Relaxed structures from a DFT study of these cases:
- the reaction O-H* + Ru(dmbd)(CO)3 → O-Ru(CO)3(dmbd·H)* (Ru(dmbd)(CO)3 = tricarbonyl(2,3-dimethylbutadiene)ruthenium) at a full inhibitor layer of (dimethylamino)trimethylsilane (bound by SiMe3(NMe2) + H* → SiC3H9* + C2H7N; 2.8 per nm²), less one molecule per cell, on amorphous SiO2 with 4.1 OH per nm²
- tricarbonyl(2,3-dimethylbutadiene)ruthenium adsorbed on a full inhibitor layer of (dimethylamino)trimethylsilane (bound by SiMe3(NMe2) + H* → SiC3H9* + C2H7N; 2.8 per nm²), less one molecule per cell, on amorphous SiO2 with 4.1 OH per nm²
- the reaction Ru(dmbd)(CO)3 → Ru(dmbd)(CO)2* + CO (Ru(dmbd)(CO)3 = tricarbonyl(2,3-dimethylbutadiene)ruthenium) at a full inhibitor layer of (dimethylamino)trimethylsilane (bound by SiMe3(NMe2) + H* → SiC3H9* + C2H7N; 2.8 per nm²), less one molecule per cell, on amorphous SiO2 with 4.1 OH per nm²
- tricarbonyl(2,3-dimethylbutadiene)ruthenium adsorbed on a full inhibitor layer of (dimethylamino)trimethylsilane (bound by SiMe3(NMe2) + H* → SiC3H9* + C2H7N; 2.8 per nm²) on amorphous SiO2 with 4.1 OH per nm²
- the reaction O-H* + Ru(dmbd)(CO)3 → O-Ru(CO)3(dmbd·H)* (Ru(dmbd)(CO)3 = tricarbonyl(2,3-dimethylbutadiene)ruthenium) at a full inhibitor layer of (dimethylamino)trimethylsilane (bound by SiMe3(NMe2) + H* → SiC3H9* + C2H7N; 2.8 per nm²) on amorphous SiO2 with 4.1 OH per nm²

They can include metastable forms and reference structures, such as a clean host or a free molecule. Learned potentials proposed many of the starting structures, and made any amorphous part.

A slab (C18H46O63RuSi32), relaxed in r2SCAN+rVV10 with the first 34 atoms held:
160
Lattice="12.0481 0 0 -0.1842 12.0409 0 0 0 30" pbc="T T F"
H 6.495 8.504 6
H 1.397 2.37 6.221
H 5.891 4.253 6.189
H 11.44 11.547 6.236
O 0.269 11.591 6.618
O 0.771 2.226 6.933
O 8.161 3.645 7.092
H 10.633 4.226 7.212
Si 6.606 3.958 7.436
Si 6.571 8.685 7.449
Si 0.771 0.764 7.654
O 7.192 10.182 7.744
H 2.94 4.14 7.884
Si 9.444 3.98 8.027
O 5.941 2.668 8.148
O 7.549 7.546 8.092
O 5.076 8.57 8.086
O 2.237 0.405 8.21
O 6.488 5.182 8.481
O 9.145 0.083 8.704
O 11.695 0.874 8.784
O 9.067 5.368 8.81
O 3.884 10.753 8.875
O 9.703 2.679 8.951
Si 7.654 6.183 8.968
Si 7.948 10.878 9.001
Si 3.326 0.06 9.346
Si 10.2 1.178 9.301
Si 4.285 9.267 9.312
O 8.806 9.659 9.647
O 2.968 8.441 9.835
O 6.863 11.426 10.101
O 5.329 9.28 10.562
O 2.308 11.819 10.685
Si 3.007 4.306 9.328
O 3.014 5.901 9.471
O 4.469 1.163 9.662
Si 5.354 2.518 9.658
O 4.371 3.745 9.988
O 1.789 3.613 10.143
O 7.296 6.466 10.513
Si 2.849 7.026 10.588
O 6.537 2.637 10.768
O 10.342 1.104 10.907
Si 9.222 9.488 11.208
O 1.415 6.786 11.309
O 10.699 10.041 11.48
O 11.745 3.278 11.574
O 4.141 7.039 11.588
O 9.041 3.184 11.746
Si 1.315 3.33 11.668
O 9.027 7.973 11.7
Si 7.117 11.473 11.718
Si 10.453 2.377 11.918
Si 7.691 7.087 11.94
Si 4.979 8.404 11.921
Si 7.602 2.459 11.971
Si 2.003 0.303 12.126
O 7.903 0.875 12.072
O 8.212 10.372 12.092
O 1.99 1.935 12.191
O 0.316 11.855 12.381
O 6.421 7.961 12.529
O 1.745 4.578 12.644
Si 1.196 6.119 12.784
Si 11.396 10.644 12.809
O 5.918 11.203 12.777
O 3.994 9.253 12.881
O 8.032 5.957 13.022
O 2.756 11.631 13.248
O 10.686 1.866 13.423
O 11.761 6.073 13.428
O 0.218 9.396 13.358
O 7.08 2.853 13.453
O 1.951 7.221 13.734
O 10.318 11.3 13.851
Si 3.354 10.29 13.951
Si 1.128 8.502 14.361
Si 5.932 11.306 14.421
Si 10.217 0.746 14.486
H 4.379 3.328 14.475
H 5.277 4.844 14.578
Si 8.404 6.084 14.607
O 6.102 0.828 14.804
H 2.061 1.475 14.84
Si 7.274 1.931 14.789
H 1.016 2.91 14.846
O 9.753 6.964 14.787
H 6.667 7.456 14.813
O 8.679 1.122 14.854
O 2.26 9.533 14.883
Si 11.297 6.502 14.964
O 4.52 10.736 14.957
C 4.652 4.149 15.144
O 7.118 10.5 15.139
O 8.732 4.659 15.257
H 3.735 4.676 15.41
O 7.16 6.827 15.351
O 0.105 7.85 15.422
C 1.536 2.186 15.478
H 8.043 4.121 15.684
O 11.058 0.847 15.846
H 2.298 2.733 16.037
O 11.57 5.361 16.025
O 7.017 2.866 16.09
H 9.285 8.588 16.366
H 9.949 10.219 16.36
Si 0.347 1.374 16.642
Si 5.562 3.535 16.647
C 9.217 9.566 16.841
Si 7.509 10.271 16.756
H 4.348 1.373 16.914
H 1.239 11.213 16.857
H 11.387 3.462 17.146
H 6.222 8.164 17.087
H 6.609 5.671 17.332
H 8.468 0.525 17.369
O 2.818 5.96 17.392
H 5.232 9.59 17.437
C 6.232 9.159 17.532
H 6.718 0.382 17.566
C 4.607 2.217 17.557
C 1.775 5.574 17.636
H 9.352 6.276 17.616
C 0.891 11.977 17.558
H 9.495 4.519 17.667
C 7.482 11.894 17.679
C 11.832 2.721 17.829
C 6.041 4.881 17.826
H 9.511 9.465 17.89
H 3.679 2.642 17.952
Ru 11.877 5.45 18.047
H 1.931 0.243 18.164
C 9.7 5.434 18.217
H 0.155 11.51 18.216
H 0.686 3.085 18.332
H 5.148 5.341 18.255
H 5.177 1.841 18.41
C 11.814 7.256 18.351
H 11.098 2.406 18.567
H 8.802 2.96 18.616
H 6.644 4.491 18.647
O 11.831 8.377 18.58
H 6.445 9.043 18.599
H 7.613 11.685 18.745
H 8.954 7.599 19.418
C 9.162 5.476 19.589
C 8.657 3.004 19.693
H 7.672 2.571 19.907
C 0.043 5.208 19.894
H 9.382 2.333 20.169
C 9.131 6.855 20.198
C 8.74 4.386 20.272
H 10.083 7.117 20.675
H 8.35 6.97 20.946
O 0.177 5.05 21.02
C 8.268 4.441 21.695
H 7.179 4.322 21.753
H 8.537 5.359 22.211
H 8.693 3.606 22.261

A slab (C18H46O63RuSi32), relaxed in r2SCAN+rVV10 with the first 34 atoms held:
160
Lattice="12.0481 0 0 -0.1842 12.0409 0 0 0 30" pbc="T T F"
H 6.495 8.504 6
H 1.397 2.37 6.221
H 5.891 4.253 6.189
H 11.44 11.547 6.236
O 0.269 11.591 6.618
O 0.771 2.226 6.933
O 8.161 3.645 7.092
H 10.633 4.226 7.212
Si 6.606 3.958 7.436
Si 6.571 8.685 7.449
Si 0.771 0.764 7.654
O 7.192 10.182 7.744
H 2.94 4.14 7.884
Si 9.444 3.98 8.027
O 5.941 2.668 8.148
O 7.549 7.546 8.092
O 5.076 8.57 8.086
O 2.237 0.405 8.21
O 6.488 5.182 8.481
O 9.145 0.083 8.704
O 11.695 0.874 8.784
O 9.067 5.368 8.81
O 3.884 10.753 8.875
O 9.703 2.679 8.951
Si 7.654 6.183 8.968
Si 7.948 10.878 9.001
Si 3.326 0.06 9.346
Si 10.2 1.178 9.301
Si 4.285 9.267 9.312
O 8.806 9.659 9.647
O 2.968 8.441 9.835
O 6.863 11.426 10.101
O 5.329 9.28 10.562
O 2.308 11.819 10.685
Si 3.008 4.306 9.328
O 3.016 5.901 9.468
O 4.47 1.163 9.662
Si 5.355 2.518 9.658
O 4.371 3.744 9.988
O 1.789 3.615 10.144
O 7.297 6.467 10.512
Si 2.851 7.025 10.586
O 6.537 2.638 10.768
O 10.341 1.104 10.907
Si 9.221 9.49 11.208
O 1.416 6.784 11.306
O 10.697 10.045 11.482
O 11.745 3.275 11.575
O 4.142 7.038 11.586
Si 1.315 3.33 11.668
O 9.028 7.973 11.701
Si 7.116 11.473 11.718
O 9.04 3.183 11.751
Si 10.453 2.376 11.921
Si 7.692 7.087 11.94
Si 4.981 8.402 11.92
Si 7.6 2.459 11.972
Si 2.004 0.302 12.126
O 7.902 0.875 12.073
O 8.209 10.371 12.093
O 1.991 1.935 12.191
O 0.316 11.856 12.382
O 6.422 7.959 12.53
O 1.742 4.577 12.646
Si 1.194 6.119 12.781
Si 11.396 10.646 12.811
O 5.915 11.204 12.775
O 3.994 9.249 12.882
O 8.035 5.955 13.019
O 2.757 11.627 13.244
O 10.687 1.864 13.426
O 11.757 6.079 13.418
O 0.218 9.397 13.356
O 7.073 2.852 13.453
O 1.949 7.22 13.731
Si 3.354 10.286 13.95
O 10.322 11.301 13.858
Si 1.127 8.501 14.359
Si 5.929 11.305 14.419
Si 10.213 0.747 14.49
H 4.371 3.3 14.499
H 5.246 4.83 14.602
Si 8.405 6.072 14.605
O 6.097 0.828 14.806
O 8.673 1.121 14.85
Si 7.27 1.93 14.789
H 1.087 2.787 14.816
O 9.752 6.954 14.79
H 6.66 7.433 14.812
H 2.095 1.326 14.881
O 2.258 9.531 14.882
Si 11.299 6.499 14.959
O 4.518 10.734 14.956
O 7.117 10.499 15.135
C 4.634 4.124 15.168
O 8.735 4.644 15.246
H 3.71 4.636 15.439
O 7.158 6.81 15.352
O 0.101 7.85 15.419
C 1.577 2.073 15.483
H 8.049 4.114 15.688
O 11.041 0.855 15.858
H 2.342 2.621 16.036
O 11.585 5.353 16.011
O 7.016 2.862 16.094
H 9.251 8.545 16.383
H 9.936 10.167 16.355
Si 0.348 1.334 16.654
Si 5.564 3.521 16.665
C 9.196 9.53 16.845
Si 7.498 10.258 16.752
H 1.119 11.123 16.912
H 4.382 1.342 16.953
H 6.153 8.182 17.046
H 11.502 3.476 17.113
H 6.586 5.673 17.332
H 8.501 0.492 17.378
O 2.839 6.01 17.392
C 6.202 9.163 17.519
H 5.214 9.626 17.457
H 6.746 0.392 17.553
C 4.628 2.197 17.587
H 9.539 4.467 17.642
C 1.801 5.6 17.622
H 9.367 6.222 17.627
C 0.821 11.921 17.598
C 7.495 11.881 17.677
C 11.897 2.727 17.82
C 6.043 4.873 17.836
H 9.488 9.439 17.895
H 3.692 2.611 17.977
Ru 11.907 5.433 18.034
H 1.884 0.154 18.188
C 9.73 5.374 18.211
H 0.768 3.045 18.321
H 5.152 5.316 18.287
H 0.068 11.511 18.275
H 5.202 1.84 18.445
C 11.812 7.237 18.351
H 8.83 2.891 18.549
H 11.142 2.458 18.553
H 6.672 4.491 18.643
O 11.809 8.357 18.586
H 6.431 9.007 18.578
H 7.608 11.669 18.745
H 9 7.508 19.465
C 8.676 2.909 19.626
C 9.196 5.38 19.585
H 7.683 2.486 19.818
C 0.088 5.18 19.877
H 9.384 2.213 20.09
C 8.773 4.274 20.241
C 9.165 6.744 20.228
H 10.111 6.99 20.723
O 0.227 5.008 21
H 8.375 6.843 20.97
H 7.221 4.169 21.729
C 8.309 4.294 21.668
H 8.741 3.448 22.212
H 8.577 5.201 22.203

A slab (C9H36O60Si32), relaxed in r2SCAN+rVV10 with the first 34 atoms held:
137
Lattice="12.0481 0 0 -0.1842 12.0409 0 0 0 27.5" pbc="T T F"
H 6.495 8.504 6
H 1.397 2.37 6.221
H 5.891 4.253 6.189
H 11.44 11.547 6.235
O 0.269 11.591 6.618
O 0.771 2.226 6.933
O 8.161 3.645 7.092
H 10.633 4.226 7.212
Si 6.606 3.958 7.436
Si 6.571 8.685 7.449
Si 0.771 0.764 7.654
O 7.192 10.182 7.743
H 2.94 4.14 7.884
Si 9.444 3.98 8.027
O 5.941 2.668 8.148
O 7.549 7.546 8.092
O 5.076 8.57 8.086
O 2.237 0.405 8.21
O 6.488 5.182 8.481
O 9.145 0.083 8.704
O 11.695 0.874 8.784
O 9.067 5.368 8.81
O 3.884 10.753 8.875
O 9.703 2.679 8.951
Si 7.654 6.183 8.968
Si 7.948 10.878 9
Si 3.326 0.06 9.347
Si 10.2 1.178 9.301
Si 4.285 9.267 9.312
O 8.806 9.659 9.647
O 2.968 8.441 9.835
O 6.863 11.426 10.101
O 5.329 9.28 10.562
O 2.308 11.819 10.685
Si 3.014 4.301 9.327
O 3.038 5.897 9.451
O 4.47 1.161 9.661
Si 5.356 2.515 9.657
O 4.376 3.742 9.991
O 1.801 3.611 10.151
O 7.286 6.455 10.513
Si 2.858 7.018 10.567
O 6.54 2.633 10.762
O 10.33 1.095 10.907
Si 9.208 9.48 11.214
O 1.41 6.773 11.255
O 11.735 3.267 11.543
O 10.683 10.02 11.516
O 4.137 7.034 11.581
O 9.039 3.184 11.744
Si 1.301 3.321 11.668
O 9.007 7.961 11.703
Si 7.11 11.475 11.719
Si 10.448 2.37 11.914
Si 7.671 7.076 11.939
Si 4.972 8.401 11.916
Si 7.599 2.46 11.968
Si 1.991 0.293 12.13
O 7.897 0.877 12.079
O 8.196 10.365 12.095
O 1.969 1.929 12.212
O 0.302 11.84 12.362
O 6.41 7.957 12.53
O 1.698 4.58 12.644
Si 1.168 6.127 12.73
Si 11.381 10.648 12.835
O 5.906 11.215 12.774
O 3.995 9.252 12.877
O 7.985 5.94 13.034
O 11.705 6.15 13.315
O 2.727 11.609 13.256
O 10.688 1.882 13.422
O 7.073 2.873 13.445
O 0.196 9.406 13.413
O 1.933 7.211 13.684
O 10.321 11.326 13.878
Si 3.348 10.276 13.953
Si 1.131 8.477 14.359
Si 5.921 11.317 14.419
Si 10.224 0.778 14.509
Si 8.339 6.144 14.611
H 4.214 3.355 14.691
O 9.69 7.037 14.714
O 6.094 0.842 14.804
O 8.673 1.152 14.842
Si 7.264 1.946 14.78
H 5.05 4.911 14.776
Si 11.225 6.548 14.844
H 6.601 7.511 14.8
O 2.282 9.478 14.881
O 4.51 10.744 14.954
O 7.107 10.508 15.132
O 7.087 6.876 15.338
C 4.526 4.156 15.368
O 8.717 4.776 15.376
O 0.114 7.768 15.403
H 8.037 4.156 15.713
H 3.62 4.618 15.771
O 11.047 0.929 15.858
H 10.568 4.768 15.895
O 11.377 5.302 15.857
O 7.022 2.908 16.064
H 1.633 11.695 16.171
H 1.595 2.655 16.285
H 9.295 8.647 16.306
H 9.934 10.284 16.398
Si 5.587 3.503 16.748
C 9.21 9.594 16.837
Si 7.492 10.279 16.755
H 4.462 1.301 17.005
H 0.484 10.637 16.995
C 0.924 2.592 17.146
H 0.263 3.459 17.107
H 6.203 8.168 17.087
C 0.999 11.599 17.055
Si -0.001 0.983 17.17
H 8.356 0.576 17.331
H 6.648 5.638 17.42
H 5.222 9.6 17.441
H 6.62 0.331 17.548
C 6.22 9.163 17.53
C 4.705 2.143 17.657
C 7.415 11.906 17.66
C 6.135 4.822 17.931
H 9.495 9.426 17.88
H 1.662 11.565 17.925
H 3.764 2.545 18.041
H 1.531 2.681 18.051
H 5.272 5.25 18.448
H 5.279 1.776 18.509
H 6.439 9.049 18.595
C 10.996 0.845 18.699
H 6.806 4.409 18.688
H 7.568 11.725 18.728
H 10.263 11.942 18.716
H 10.268 1.657 18.765
H 11.622 0.884 19.594

A slab (C17H46O62RuSi32), relaxed in r2SCAN+rVV10 with the first 34 atoms held:
158
Lattice="12.0481 0 0 -0.1842 12.0409 0 0 0 30" pbc="T T F"
H 6.495 8.504 6
H 1.397 2.37 6.221
H 5.891 4.253 6.189
H 11.44 11.547 6.236
O 0.269 11.591 6.618
O 0.771 2.226 6.933
O 8.161 3.645 7.092
H 10.633 4.226 7.212
Si 6.606 3.958 7.436
Si 6.571 8.685 7.449
Si 0.771 0.764 7.654
O 7.192 10.182 7.744
H 2.94 4.14 7.884
Si 9.444 3.98 8.027
O 5.941 2.668 8.148
O 7.549 7.546 8.092
O 5.076 8.57 8.086
O 2.237 0.405 8.21
O 6.488 5.182 8.481
O 9.145 0.083 8.704
O 11.695 0.874 8.784
O 9.067 5.368 8.81
O 3.884 10.753 8.875
O 9.703 2.679 8.951
Si 7.654 6.183 8.968
Si 7.948 10.878 9.001
Si 3.326 0.06 9.346
Si 10.2 1.178 9.301
Si 4.285 9.267 9.312
O 8.806 9.659 9.647
O 2.968 8.441 9.835
O 6.863 11.426 10.101
O 5.329 9.28 10.562
O 2.308 11.819 10.685
Si 3.014 4.304 9.329
O 3.04 5.9 9.455
O 4.47 1.162 9.661
Si 5.358 2.515 9.658
O 4.374 3.74 9.991
O 1.796 3.631 10.161
O 7.297 6.456 10.517
Si 2.865 7.022 10.571
O 6.543 2.64 10.761
O 10.336 1.097 10.907
Si 9.209 9.475 11.209
O 1.418 6.788 11.269
O 10.695 10.014 11.463
O 11.735 3.274 11.556
O 4.137 7.04 11.59
O 9.043 3.182 11.75
Si 1.301 3.332 11.677
O 9.009 7.96 11.719
Si 7.113 11.473 11.719
Si 10.451 2.367 11.92
Si 4.973 8.409 11.924
Si 7.6 2.461 11.97
Si 7.672 7.071 11.953
Si 2 0.308 12.127
O 7.897 0.878 12.068
O 8.204 10.366 12.089
O 1.98 1.943 12.207
O 0.308 11.859 12.346
O 6.408 7.951 12.536
O 1.686 4.593 12.661
Si 1.171 6.14 12.737
Si 11.384 10.656 12.777
O 5.912 11.206 12.775
O 3.981 9.257 12.877
O 7.986 5.926 13.041
O 11.689 6.169 13.3
O 0.219 9.415 13.337
O 2.743 11.633 13.251
O 10.701 1.867 13.425
O 7.076 2.875 13.446
O 1.904 7.224 13.718
O 10.294 11.301 13.798
Si 3.359 10.301 13.953
Si 1.131 8.533 14.335
Si 5.937 11.316 14.423
Si 10.209 0.736 14.475
H 4.4 3.153 14.606
Si 8.334 6.051 14.628
H 5.024 4.805 14.75
O 6.091 0.844 14.791
O 8.668 1.13 14.804
Si 7.268 1.941 14.779
Si 11.209 6.601 14.8
O 9.665 6.987 14.75
H 6.488 7.282 14.907
O 2.261 9.534 14.881
O 4.526 10.738 14.954
O 7.132 10.523 15.128
H 1.903 1.741 15.223
C 4.554 3.986 15.299
H 0.837 3.137 15.44
O 8.819 4.693 15.351
O 7.079 6.708 15.404
O 0.031 7.884 15.361
H 3.569 4.326 15.621
H 8.156 4.085 15.746
O 11.022 0.78 15.834
O 11.629 5.438 15.885
C 1.345 2.323 15.964
O 7.056 2.884 16.078
H 9.948 10.145 16.119
H 10.894 4.898 16.211
O 3.73 6.777 16.546
H 9.294 8.547 16.482
H 2.077 2.774 16.636
Si 5.589 3.442 16.746
Si 7.563 10.299 16.743
C 2.596 6.696 16.752
C 9.272 9.594 16.775
H 1.274 11.201 16.756
Si 0.144 1.255 16.901
H 4.473 1.226 17.033
H 6.241 8.212 17.098
H 8.568 0.543 17.329
H 6.565 5.616 17.446
Ru 0.802 6.791 17.422
H 6.814 0.432 17.519
C 6.299 9.201 17.55
H 5.304 9.651 17.511
C 0.77 11.758 17.551
C 7.568 11.931 17.642
C 4.737 2.071 17.673
H 10.152 6.569 17.744
H 9.667 9.662 17.792
H 10.849 3.099 17.922
C 6.077 4.774 17.937
H 0.034 11.091 18.007
H 3.811 2.471 18.097
C 11.332 2.18 18.264
H 1.254 4.449 18.296
H 1.519 11.988 18.313
H 5.194 5.163 18.449
C 10.965 6.868 18.432
H 5.337 1.706 18.508
C 1.323 8.067 18.574
H 6.557 9.064 18.604
H 10.56 1.553 18.717
H 6.751 4.367 18.696
H 10.687 7.883 18.746
H 7.688 11.733 18.712
C 1.188 5.381 18.887
H -0.017 2.462 19.053
O 1.644 8.864 19.346
H 2.159 5.5 19.38
C 10.996 5.973 19.636
C 0.074 5.29 19.886
H 8.879 5.765 19.865
C 9.76 5.965 20.484
H 0.823 3.497 20.816
H 9.597 6.95 20.936
C 0.353 4.446 21.093
H 9.784 5.228 21.287
H 11.509 4.22 21.676
H 1.064 4.954 21.753
